Relaxed crystal structures

BaMn2Sn2 (I4/mmm), relaxed in r2SCAN:
{"group": "I4/mmm", "cell": {"a": 4.752, "c": 11.771}, "sites": [["Ba", "2a", 0, 0, 0], ["Mn", "4d", 0, 0.5, 0.25], ["Sn", "4e", 0, 0, 0.3735]]}

YMnSn2 (C2/m), relaxed in r2SCAN:
{"group": "C2/m", "cell": {"a": 17.615, "b": 4.277, "c": 5.471, "beta": 105.44}, "sites": [["Y", "4i", 0.0864, 0, 0.3162], ["Mn", "4i", 0.2896, 0, 0.8734], ["Sn", "4i", 0.2948, 0, 0.3698], ["Sn", "4i", 0.4426, 0, 0.1689]]}
